Relaxed structures from a DFT study of Al on Zr's site in a stack of monoclinic ZrO2(010) between TiN(001) electrodes with 5.5 more O per nm²

They can include metastable forms and reference structures, such as a clean host or a free molecule. Learned potentials proposed many of the starting structures, and made any amorphous part.

A periodic cell (AlN60O124Ti60Zr55), relaxed in r2SCAN:
300
Lattice="10.6607 0 0 3.6445 10.1684 0 0.5174 -0.2549 30.6042" pbc="T T T"
Ti 9.873 6.656 0.047
Ti 5.828 7.701 0
N 11.23 2.266 0.119
N 11.957 6.4 0.142
N 6.125 9.843 0.103
N 8.931 0.416 0.193
N 4.837 1.311 0.152
N 7.21 3.039 0.166
N 3.047 3.896 0.196
N 5.405 5.622 0.194
N 7.842 7.24 0.232
N 3.673 8.137 0.193
N 10.224 8.943 0.228
N 9.563 4.695 0.251
Ti 11.318 2.155 2.129
N 0.36 0.084 2.23
Ti 8.971 0.497 2.194
N 6.877 0.921 2.202
Ti 4.794 1.345 2.181
N 2.729 1.765 2.206
N 9.257 2.59 2.212
Ti 7.2 3.022 2.222
N 5.114 3.466 2.178
Ti 3.033 3.836 2.223
N 11.65 4.292 2.181
N 7.495 5.145 2.232
N 3.364 6.022 2.193
Ti 11.97 6.417 2.249
N 9.899 6.822 2.221
N 5.757 7.721 2.2
Ti 3.679 8.19 2.212
N 12.275 8.539 2.204
N 8.144 9.388 2.173
Ti 6.052 9.884 2.173
Ti 9.58 4.672 2.256
Ti 5.417 5.584 2.262
Ti 7.833 7.256 2.275
Ti 10.224 8.979 2.265
Ti 6.878 0.921 4.349
N 4.802 1.341 4.323
Ti 2.734 1.751 4.337
N 11.334 2.184 4.325
Ti 9.271 2.595 4.346
N 7.195 3.034 4.334
Ti 5.113 3.454 4.335
N 3.051 3.88 4.333
Ti 11.661 4.274 4.314
N 5.434 5.59 4.344
Ti 3.364 6.014 4.315
N 11.962 6.415 4.339
Ti 5.746 7.726 4.325
Ti 8.133 9.403 4.298
N 6.062 9.825 4.326
Ti 0.346 0.093 4.374
N 8.944 0.498 4.354
N 9.583 4.711 4.354
Ti 7.503 5.141 4.351
Ti 9.895 6.831 4.351
N 7.82 7.272 4.362
N 3.679 8.136 4.351
Ti 12.276 8.557 4.366
N 10.203 8.964 4.352
N 2.743 1.763 6.449
Ti 7.22 3.025 6.436
Ti 5.423 5.62 6.437
Ti 11.982 6.394 6.438
N 8.123 9.395 6.444
N 0.327 0.083 6.508
Ti 8.935 0.539 6.477
N 6.873 0.921 6.493
Ti 4.794 1.309 6.46
Ti 11.337 2.203 6.506
N 9.274 2.602 6.482
N 5.135 3.467 6.458
Ti 3.044 3.887 6.459
N 11.658 4.297 6.493
Ti 9.594 4.677 6.451
N 7.513 5.156 6.469
N 3.367 6.013 6.486
N 9.889 6.829 6.494
Ti 7.808 7.307 6.451
N 5.74 7.716 6.496
Ti 3.681 8.114 6.463
N 12.265 8.558 6.505
Ti 10.168 8.986 6.453
Ti 6.071 9.823 6.502
N 4.848 1.432 8.426
N 3.117 3.864 8.441
N 5.464 5.575 8.437
N 11.954 6.465 8.436
N 5.939 9.843 8.45
N 11.372 2.169 8.484
N 7.214 3.032 8.526
N 9.569 4.683 8.478
N 7.854 7.266 8.526
N 10.167 8.946 8.492
N 8.907 0.557 8.607
Ti 5.151 3.485 8.609
N 3.653 8.117 8.588
Ti 6.875 0.976 8.727
Ti 9.936 6.708 8.683
Ti 12.232 8.507 8.71
Ti 0.297 0.153 8.777
Ti 7.459 5.166 8.754
Ti 5.691 7.74 8.813
Ti 3.332 5.998 8.943
Ti 11.764 4.229 9.009
Ti 2.894 1.618 9.051
Ti 9.303 2.703 9.092
Ti 8.275 9.16 9.133
O 3.707 0.387 10.305
O 2.092 5.165 10.361
O 5.085 3.411 10.548
O 10.645 3.567 10.498
O 10.133 6.266 10.535
O 6.095 8.123 10.522
O 10.726 0.545 10.636
O 6.766 0.839 10.613
O 7.472 5.066 10.564
O 4.315 6.14 10.594
O 11.997 8.604 10.585
O 2.441 2.521 10.651
O 8.9 8.619 10.797
O 8.54 2.527 10.956
Zr 8.773 0.299 11.538
Zr 3.551 4.444 11.597
Zr 9.134 4.657 11.621
Zr 6.413 2.543 11.916
Zr 11.559 2.17 12.003
Zr 10.59 7.612 12.02
Zr 7.844 9.859 12.06
Zr 5.248 7.239 12.152
O 4.911 1.35 12.87
O 9.1 6.297 12.876
O 10.057 1.113 12.995
O 3.674 6.087 12.955
O 2.206 0.961 13.09
O 2.28 3.585 13.076
O 10.357 3.642 13.12
O 5.004 3.741 13.146
O 7.682 3.734 13.126
O 4.159 8.617 13.126
O 12.053 8.899 13.062
O 7.483 1.136 13.155
O 6.746 8.61 13.179
O 11.65 6.352 13.308
O 9.401 8.855 13.259
O 6.392 6.193 13.424
Zr 13.321 7.444 14.1
Zr 3.596 2.35 14.226
Zr 8.931 2.341 14.232
Zr 8.037 7.336 14.275
Zr 11.58 4.666 14.607
Zr 5.344 9.651 14.6
Zr 6.21 4.592 14.685
Zr 10.756 9.726 14.68
O 3.44 0.605 15.302
O 8.723 0.67 15.428
O 2.523 5.776 15.395
O 7.879 5.699 15.458
O 3.913 8.325 15.635
O 7.462 3.2 15.738
O 2.141 3.257 15.694
O 4.775 3.262 15.708
O 10.146 3.282 15.676
O 9.282 8.306 15.731
O 11.927 8.342 15.734
O 6.582 8.33 15.758
O 0.764 0.705 15.909
O 6.055 0.685 15.975
O 10.581 5.734 16.026
O 5.216 5.74 16.084
Zr 8.918 4.606 16.828
Zr 8.05 9.685 16.777
Zr 13.411 9.653 16.834
Zr 3.526 4.757 16.854
Zr 6.183 2.328 17.241
Zr 11.544 2.329 17.196
Zr 5.318 7.445 17.285
Zr 10.751 7.397 17.267
O 4.492 1.233 17.935
O 9.84 1.26 17.924
O 9.022 6.307 17.979
O 3.572 6.475 18.053
O 4.315 9.038 18.117
O 2.304 3.734 18.269
O 4.965 3.725 18.341
O 7.635 3.696 18.29
O 10.31 3.717 18.325
O 6.87 8.774 18.299
O 9.526 8.797 18.321
O 12.272 8.695 18.351
O 7.169 1.198 18.63
O 1.83 1.272 18.649
O 6.317 6.311 18.677
O 11.653 6.323 18.733
Zr 3.528 2.319 19.374
Zr 8.868 2.296 19.37
Zr 8.039 7.38 19.389
Al 13.177 7.238 19.485
Zr 6.238 4.601 19.828
Zr 11.574 4.595 19.825
Zr 10.766 9.645 19.814
Zr 5.372 9.668 19.77
O 3.463 0.593 20.521
O 8.787 0.587 20.535
O 2.622 5.7 20.531
O 7.958 5.664 20.551
O 3.861 8.24 20.637
O 2.13 3.203 20.932
O 4.795 3.193 20.876
O 10.118 3.181 20.863
O 11.955 8.205 20.905
O 6.594 8.282 20.934
O 9.285 8.271 20.874
O 7.461 3.199 20.955
O 0.78 0.554 21.242
O 6.14 0.566 21.265
O 5.297 5.65 21.295
O 10.611 5.641 21.303
Zr 13.399 9.594 21.887
Zr 3.55 4.6 21.955
Zr 8.9 4.565 21.999
Zr 8.037 9.669 21.959
Zr 6.185 2.303 22.408
Zr 11.499 2.294 22.395
Zr 5.345 7.369 22.399
Zr 10.669 7.378 22.399
O 4.492 1.195 23.134
O 3.619 6.291 23.141
O 8.941 6.29 23.148
O 9.808 1.177 23.155
O 12.097 8.769 23.437
O 2.299 3.705 23.48
O 4.982 3.678 23.55
O 7.656 3.684 23.537
O 10.312 3.682 23.521
O 4.099 8.752 23.451
O 6.768 8.755 23.473
O 9.431 8.758 23.521
O 1.832 1.209 23.782
O 7.158 1.239 23.863
O 6.264 6.285 23.896
O 11.627 6.289 23.871
Zr 3.523 2.297 24.546
Zr 13.304 7.355 24.548
Zr 8.904 2.28 24.588
Zr 7.975 7.35 24.571
Zr 10.683 9.689 24.937
Zr 11.595 4.593 25.046
Zr 5.319 9.705 24.967
Zr 6.271 4.546 25.069
O 3.33 0.601 25.719
O 7.906 5.709 25.82
O 8.637 0.681 25.872
O 2.607 5.67 25.868
O 10.205 3.251 26.037
O 3.85 8.288 26.008
O 4.819 3.119 26.076
O 2.18 3.155 26.124
O 9.202 8.267 26.075
O 11.892 8.363 26.074
O 6.492 8.331 26.176
O 5.882 0.523 26.318
O 11.249 0.65 26.287
O 7.514 3.232 26.305
O 5.191 5.59 26.449
O 10.555 5.811 26.399
Zr 3.592 4.421 27.243
Zr 9.053 4.643 27.23
Zr 7.902 9.645 27.165
Zr 13.319 9.655 27.201
Zr 6.209 2.107 27.526
Zr 5.128 7.326 27.49
Zr 11.547 2.241 27.598
Zr 10.585 7.619 27.559
O 4.424 1.114 28.368
O 4.202 8.907 28.447
O 10.029 3.305 28.57
O 2.052 3.78 28.622
O 12.251 8.381 28.63
O 2.067 0.814 28.664
O 7.422 0.972 28.694
O 10.2 0.963 28.675
O 5.289 3.494 28.711
O 3.895 5.985 28.658
O 9.142 8.773 28.66
O 7.782 4.833 28.766
O 10.16 6.164 28.823
O 6.564 7.584 28.794
Ti 0.749 -0.117 29.927
Ti 3.368 1.223 30.026
Ti 9.791 2.403 30.234
Ti 7.381 0.768 30.482
Ti 12.295 4.006 30.49
Ti 7.959 4.888 30.521
Ti 12.671 8.303 30.517
Ti 5.521 3.339 30.563
Ti 3.883 5.894 30.55
Ti 8.809 9.004 30.551

A periodic cell (AlN60O124Ti60Zr55), relaxed in HSE06:
300
Lattice="10.6607 0 0 3.6445 10.1684 0 0.5174 -0.2549 30.6042" pbc="T T T"
Ti 5.816 7.695 0.04
Ti 9.87 6.671 0.08
N 6.188 9.838 0.111
N 8.908 0.405 0.201
N 4.853 1.319 0.178
N 11.136 2.338 0.156
N 7.193 3.069 0.196
N 3.037 3.926 0.218
N 5.386 5.639 0.209
N 11.955 6.411 0.172
N 7.844 7.251 0.25
N 3.668 8.127 0.225
N 10.223 8.936 0.243
N 9.535 4.72 0.275
Ti 11.276 2.173 2.137
N 0.362 0.087 2.249
Ti 8.944 0.511 2.204
N 6.863 0.947 2.208
Ti 4.812 1.355 2.187
N 2.724 1.766 2.215
N 9.23 2.622 2.225
N 5.102 3.479 2.191
N 11.635 4.314 2.185
N 7.486 5.162 2.247
N 3.349 6.048 2.2
N 9.899 6.828 2.24
N 5.742 7.742 2.212
Ti 3.668 8.24 2.196
N 12.278 8.544 2.215
N 8.134 9.404 2.186
Ti 6.067 9.922 2.189
Ti 7.207 3.039 2.256
Ti 2.99 3.82 2.262
Ti 9.6 4.681 2.309
Ti 5.375 5.601 2.31
Ti 11.977 6.428 2.281
Ti 7.835 7.262 2.32
Ti 10.209 8.993 2.303
N 8.934 0.509 4.343
N 4.791 1.353 4.33
Ti 2.715 1.775 4.346
N 11.33 2.189 4.324
N 7.177 3.053 4.339
Ti 5.085 3.502 4.332
N 3.049 3.886 4.34
Ti 11.668 4.251 4.322
Ti 3.383 6 4.311
N 11.95 6.428 4.345
Ti 5.758 7.712 4.321
Ti 8.155 9.383 4.309
N 6.054 9.835 4.329
Ti 0.311 0.135 4.381
Ti 6.89 0.912 4.357
Ti 9.268 2.574 4.357
N 9.568 4.729 4.361
Ti 7.466 5.186 4.351
N 5.43 5.607 4.361
Ti 9.865 6.875 4.353
N 7.812 7.288 4.38
N 3.669 8.147 4.359
Ti 12.247 8.607 4.369
N 10.198 8.976 4.366
Ti 8.908 0.559 6.446
N 2.738 1.765 6.429
Ti 7.226 3.05 6.413
N 5.132 3.484 6.448
Ti 3.018 3.89 6.431
Ti 9.611 4.685 6.413
Ti 5.394 5.644 6.413
Ti 11.992 6.39 6.415
Ti 7.808 7.309 6.442
Ti 10.149 8.985 6.44
N 0.309 0.095 6.485
N 6.858 0.943 6.503
Ti 4.795 1.316 6.479
Ti 11.31 2.229 6.473
N 9.257 2.619 6.486
N 11.65 4.306 6.505
N 7.51 5.156 6.469
N 3.356 6.032 6.484
N 9.894 6.824 6.488
N 5.725 7.738 6.505
Ti 3.675 8.11 6.469
N 12.269 8.56 6.503
N 8.11 9.412 6.457
Ti 6.08 9.834 6.52
N 4.838 1.502 8.408
N 3.112 3.86 8.419
N 5.442 5.601 8.435
N 11.958 6.46 8.433
N 5.868 9.893 8.438
N 11.345 2.18 8.46
N 7.2 3.05 8.511
N 9.578 4.691 8.463
N 7.875 7.25 8.52
N 10.185 8.921 8.48
N 8.888 0.581 8.583
Ti 5.115 3.525 8.595
N 3.643 8.112 8.558
Ti 0.267 0.221 8.749
Ti 6.898 1.051 8.707
Ti 7.457 5.158 8.733
Ti 9.967 6.638 8.683
Ti 12.227 8.498 8.697
Ti 5.645 7.725 8.793
Ti 3.323 5.982 8.936
Ti 11.762 4.211 8.971
Ti 2.924 1.562 9.059
Ti 9.297 2.725 9.065
Ti 8.36 9.058 9.127
O 3.788 0.283 10.238
O 2.113 5.085 10.339
O 5.08 3.449 10.546
O 10.647 3.556 10.479
O 7.51 5.072 10.53
O 10.172 6.24 10.537
O 6.069 8.095 10.486
O 10.691 0.559 10.611
O 6.762 0.863 10.591
O 2.443 2.391 10.638
O 4.27 6.173 10.606
O 12 8.621 10.563
O 8.958 8.561 10.8
O 8.527 2.545 10.939
Zr 8.755 0.318 11.514
Zr 3.569 4.484 11.618
Zr 9.147 4.645 11.607
Zr 6.409 2.549 11.898
Zr 11.555 2.164 11.985
Zr 10.616 7.592 12.018
Zr 7.911 9.83 12.023
Zr 5.257 7.257 12.149
O 4.883 1.353 12.82
O 9.119 6.298 12.865
O 10.03 1.135 12.954
O 3.706 6.097 12.97
O 2.158 0.994 13.15
O 7.473 1.137 13.145
O 2.293 3.588 13.054
O 10.365 3.643 13.116
O 5.014 3.731 13.15
O 7.682 3.726 13.113
O 6.774 8.629 13.149
O 12.064 8.888 13.053
O 4.186 8.609 13.152
O 9.427 8.847 13.25
O 11.678 6.347 13.318
O 6.402 6.207 13.422
Zr 13.336 7.441 14.113
Zr 3.593 2.34 14.21
Zr 8.93 2.34 14.217
Zr 8.049 7.329 14.258
Zr 11.591 4.66 14.603
Zr 5.369 9.654 14.609
Zr 6.22 4.594 14.675
Zr 10.779 9.721 14.672
O 3.465 0.6 15.298
O 8.742 0.662 15.406
O 7.896 5.692 15.438
O 2.535 5.764 15.393
O 3.922 8.326 15.644
O 7.462 3.207 15.732
O 2.142 3.253 15.683
O 4.779 3.261 15.699
O 10.146 3.277 15.667
O 9.293 8.304 15.719
O 11.939 8.345 15.735
O 6.597 8.329 15.75
O 0.779 0.689 15.927
O 6.078 0.668 15.982
O 10.594 5.72 16.029
O 5.229 5.728 16.085
Zr 8.929 4.604 16.82
Zr 3.543 4.743 16.842
Zr 8.071 9.679 16.77
Zr 13.429 9.65 16.835
Zr 6.191 2.318 17.234
Zr 11.55 2.321 17.192
Zr 5.331 7.434 17.279
Zr 10.759 7.387 17.263
O 4.507 1.224 17.931
O 9.853 1.252 17.924
O 9.033 6.3 17.973
O 3.596 6.456 18.044
O 4.331 9.018 18.12
O 2.32 3.717 18.26
O 4.981 3.705 18.343
O 7.649 3.681 18.284
O 10.321 3.702 18.32
O 12.283 8.68 18.344
O 6.887 8.756 18.291
O 9.544 8.778 18.32
O 7.18 1.195 18.63
O 1.842 1.267 18.645
O 6.329 6.303 18.677
O 11.665 6.311 18.724
Zr 3.534 2.304 19.368
Zr 8.872 2.283 19.363
Zr 8.044 7.365 19.383
Al 13.195 7.221 19.461
Zr 6.244 4.597 19.828
Zr 11.58 4.592 19.82
Zr 10.77 9.643 19.813
Zr 5.379 9.665 19.766
O 3.462 0.584 20.518
O 8.786 0.579 20.531
O 2.618 5.691 20.532
O 7.955 5.654 20.551
O 3.853 8.242 20.637
O 2.126 3.204 20.929
O 4.79 3.194 20.877
O 10.116 3.179 20.859
O 11.937 8.223 20.918
O 6.587 8.284 20.936
O 9.276 8.268 20.87
O 7.455 3.199 20.958
O 0.779 0.544 21.235
O 6.132 0.56 21.26
O 5.292 5.641 21.292
O 10.605 5.631 21.293
Zr 13.404 9.586 21.88
Zr 3.551 4.593 21.951
Zr 8.903 4.552 21.992
Zr 8.043 9.664 21.956
Zr 6.181 2.289 22.409
Zr 11.503 2.278 22.392
Zr 5.35 7.354 22.401
Zr 10.673 7.362 22.393
O 4.494 1.188 23.132
O 9.818 1.171 23.144
O 3.63 6.277 23.142
O 8.952 6.272 23.145
O 12.116 8.742 23.441
O 2.304 3.685 23.48
O 7.659 3.663 23.541
O 10.318 3.66 23.518
O 4.115 8.733 23.45
O 6.786 8.726 23.476
O 9.449 8.737 23.513
O 4.987 3.653 23.562
O 1.836 1.196 23.784
O 7.167 1.218 23.851
O 6.273 6.269 23.895
O 11.631 6.276 23.874
Zr 3.516 2.283 24.548
Zr 13.312 7.334 24.544
Zr 8.903 2.258 24.571
Zr 7.986 7.319 24.558
Zr 10.707 9.669 24.927
Zr 5.34 9.693 24.972
Zr 6.261 4.541 25.077
Zr 11.58 4.584 25.05
O 3.347 0.582 25.711
O 8.658 0.654 25.841
O 7.899 5.688 25.812
O 2.592 5.657 25.868
O 10.178 3.235 26.034
O 3.867 8.267 26.004
O 4.789 3.119 26.093
O 2.157 3.156 26.132
O 9.23 8.238 26.057
O 11.905 8.347 26.075
O 6.509 8.322 26.198
O 5.91 0.504 26.316
O 11.28 0.629 26.295
O 7.484 3.225 26.328
O 10.539 5.773 26.424
O 5.183 5.582 26.459
Zr 7.959 9.601 27.119
Zr 9.025 4.613 27.231
Zr 13.342 9.629 27.171
Zr 3.569 4.434 27.252
Zr 6.168 2.103 27.532
Zr 5.132 7.311 27.516
Zr 11.531 2.245 27.604
Zr 10.607 7.595 27.573
O 4.413 1.025 28.378
O 4.207 8.912 28.454
O 10.166 0.937 28.624
O 10.027 3.315 28.584
O 2.042 3.791 28.632
O 12.252 8.397 28.634
O 2.012 0.904 28.745
O 7.374 1.026 28.732
O 5.263 3.454 28.741
O 3.897 5.98 28.669
O 9.145 8.727 28.65
O 7.822 4.858 28.802
O 6.527 7.555 28.839
O 10.228 6.185 28.869
Ti 0.647 -0.027 29.847
Ti 3.444 1.146 30.035
Ti 9.773 2.589 30.311
Ti 7.379 0.828 30.501
Ti 12.332 4.019 30.499
Ti 12.632 8.315 30.532
Ti 5.505 3.392 30.596
Ti 7.927 4.941 30.559
Ti 3.878 5.912 30.58
Ti 8.82 8.945 30.551
